Relaxed structures: Pm-3m HoHg(110) on F-43m YNiBi(110)

3 cells of HoHg(110) on 2 of YNiBi(110), with [1-11] along [001]; the film is strained by +1.4% and +1.4% in the plane and −1.0% along its normal. The learned potential PET-MAD placed the film on the substrate, for up to three pairs of terminations. DFT then relaxed up to 6 Å on each side of the interface, with the rest of the substrate held and the rest of the film rigid, and the same atoms of each slab alone.

The interface (20 Bi, 15 Hg, 15 Ho, 20 Ni and 20 Y atoms), relaxed in r2SCAN+rVV10:
90
Lattice="0 6.4275 0 -9.0898 0 0 0 0 48" pbc="T T F"
Bi -6.817 0.04 7.199
Bi -2.272 0.04 7.199
Y -6.82 3.206 7.37
Y -2.275 3.206 7.37
Ni -4.548 1.529 7.524
Ni -0.004 1.529 7.524
Bi -4.548 3.231 9.607
Bi -0.003 3.231 9.607
Ni -6.818 4.821 9.576
Ni -2.273 4.821 9.576
Y -4.546 6.426 9.586
Y -0.001 6.426 9.586
Bi -6.817 0 11.884
Bi -2.272 0 11.884
Ni -4.545 1.607 11.884
Ni 0 1.607 11.884
Y -6.817 3.214 11.884
Y -2.272 3.214 11.884
Y -4.545 0 14.156
Y 0 0 14.156
Bi -4.545 3.214 14.156
Bi 0 3.214 14.156
Ni -6.817 4.821 14.156
Ni -2.272 4.821 14.156
Bi -6.817 0 16.428
Bi -2.272 0 16.428
Ni -4.545 1.607 16.428
Ni 0 1.607 16.428
Y -6.817 3.214 16.428
Y -2.272 3.214 16.428
Y -4.545 0 18.701
Y 0 0 18.701
Bi -4.545 3.214 18.701
Bi 0 3.214 18.701
Ni -6.817 4.821 18.701
Ni -2.272 4.821 18.701
Bi -6.817 0 20.973
Bi -2.272 0 20.973
Ni -4.545 1.607 20.973
Ni 0 1.607 20.973
Y -6.817 3.214 20.973
Y -2.272 3.214 20.973
Bi -4.545 3.222 23.245
Bi -0.004 3.204 23.248
Ni -2.276 4.819 23.248
Y -9.081 6.415 23.242
Y -4.562 0.005 23.25
Ni -6.817 4.821 23.259
Ni -4.553 1.627 25.494
Ni -0.011 1.569 25.488
Y -2.271 3.211 25.539
Y -6.828 3.252 25.526
Bi -2.28 6.418 25.488
Bi -6.83 0.019 25.568
Y -4.463 0.154 27.772
Bi -9.015 3.077 27.759
Bi -4.584 3.32 27.781
Y -0.106 6.277 27.785
Ni -2.331 4.757 27.916
Ni -6.72 5.017 28.001
Ho -1.869 3.161 30.172
Hg -2.056 6.291 30.235
Ho -7.615 1.361 30.338
Hg -7.919 4.626 30.427
Hg -4.666 1.835 30.505
Ho -4.969 5 30.492
Ho -0.336 5.451 32.829
Ho -3.314 1.027 32.936
Hg -0.336 2.232 32.876
Hg -3.196 4.25 32.864
Hg -6.415 6.359 32.945
Ho -6.39 3.195 32.985
Ho -7.881 1.06 35.433
Hg -4.851 2.131 35.433
Ho -1.821 3.202 35.433
Hg -7.881 4.274 35.433
Ho -4.851 5.345 35.433
Hg -1.821 6.416 35.433
Ho -3.334 1.057 38.041
Ho -6.364 3.199 38.041
Ho -0.305 5.342 38.041
Hg -0.314 2.136 38.055
Hg -3.344 4.279 38.055
Hg -6.374 6.421 38.055
Ho -7.887 1.062 40.625
Ho -1.827 3.205 40.625
Ho -4.857 5.347 40.625
Hg -4.857 2.132 40.654
Hg -7.887 4.274 40.654
Hg -1.827 6.417 40.654

The strained slab of Pm-3m HoHg(110) alone (15 Hg and 15 Ho atoms), relaxed in r2SCAN+rVV10:
30
Lattice="0 6.4275 0 -9.0898 0 0 0 0 24" pbc="T T F"
Ho -7.898 1.036 6.961
Hg -4.866 2.106 6.991
Ho -1.838 3.178 6.961
Hg -7.896 4.249 6.991
Ho -4.868 5.32 6.961
Hg -1.836 6.391 6.991
Hg -0.322 2.107 9.424
Hg -3.352 4.248 9.425
Hg -6.382 6.391 9.425
Ho -3.349 1.032 9.478
Ho -6.379 3.174 9.478
Ho -0.319 5.317 9.479
Ho -7.895 1.034 11.998
Hg -4.865 2.105 11.998
Ho -1.835 3.176 11.998
Hg -7.895 4.247 11.998
Ho -4.865 5.319 11.998
Hg -1.835 6.39 11.998
Ho -3.349 1.03 14.606
Hg -0.328 2.11 14.62
Ho -6.379 3.173 14.606
Hg -3.358 4.252 14.62
Ho -0.319 5.315 14.606
Hg -6.388 6.394 14.62
Ho -7.901 1.036 17.19
Hg -4.871 2.105 17.218
Ho -1.841 3.178 17.19
Hg -7.901 4.248 17.218
Ho -4.871 5.321 17.19
Hg -1.841 6.39 17.218
